Relaxed structures: Fm-3m NaI(110) on F-43m TmNiSb(110)

1 cell of NaI(110) on 1 of TmNiSb(110), with [1-10] along [1-10]; the film is strained by −2.3% and −2.3% in the plane and +1.8% along its normal. The learned potential PET-MAD placed the film on the substrate, for up to three pairs of terminations. DFT then relaxed up to 6 Å on each side of the interface, with the rest of the substrate held and the rest of the film rigid, and the same atoms of each slab alone.

The interface (8 I, 8 Na, 10 Ni, 10 Sb and 10 Tm atoms), relaxed in r2SCAN+rVV10:
46
Lattice="4.4076 0 0 0 6.2332 0 0 0 51.84" pbc="T T F"
Sb 2.203 0.06 6.628
Tm 2.201 3.171 6.682
Ni 4.404 1.489 6.881
Sb 4.405 3.13 8.935
Tm 0 0.003 8.96
Ni 2.203 4.648 8.955
Sb 2.204 0 11.203
Ni 0 1.558 11.203
Tm 2.204 3.117 11.203
Tm 0 0 13.407
Sb 0 3.117 13.407
Ni 2.204 4.675 13.407
Sb 2.204 0 15.611
Ni 0 1.558 15.611
Tm 2.204 3.117 15.611
Tm 0 0 17.815
Sb 0 3.117 17.815
Ni 2.204 4.675 17.815
Sb 2.204 0 20.018
Ni 0 1.558 20.018
Tm 2.204 3.117 20.018
Sb 0 3.109 22.222
Ni 2.204 4.681 22.227
Tm 0 6.224 22.223
Sb 2.204 0.014 24.434
Ni 0 1.516 24.43
Tm 2.204 3.125 24.437
Ni 2.204 4.675 26.503
Tm 0 0.025 26.622
Sb 0 3.117 26.655
Na 2.204 2.829 28.919
I 2.204 5.973 28.962
I 0.001 2.864 31.337
Na 0 5.978 31.386
Na 2.204 2.867 33.639
I 2.204 5.983 33.658
I 0 2.865 35.97
Na 0 5.982 35.97
Na 2.204 2.865 38.268
I 2.204 5.982 38.268
I 0 2.865 40.566
Na 0 5.982 40.566
I 2.203 5.984 42.812
Na 2.209 2.868 42.955
Na 4.404 5.986 44.933
I 0.003 2.867 45.213

The strained slab of Fm-3m NaI(110) alone (8 I and 8 Na atoms), relaxed in r2SCAN+rVV10:
16
Lattice="4.4076 0 0 0 6.2332 0 0 0 30.24" pbc="T T F"
I 2.204 5.98 7.03
Na 2.198 2.865 7.339
Na 0 5.98 9.279
I 4.405 2.863 9.46
Na 2.202 2.861 11.729
I 2.203 5.978 11.663
I 4.407 2.863 13.967
Na 4.407 5.979 13.967
Na 2.203 2.863 16.265
I 2.203 5.979 16.265
I 4.407 2.863 18.562
Na 4.407 5.979 18.562
I 2.202 5.981 20.809
Na 2.209 2.865 20.952
Na 4.403 5.983 22.929
I 0.002 2.864 23.21
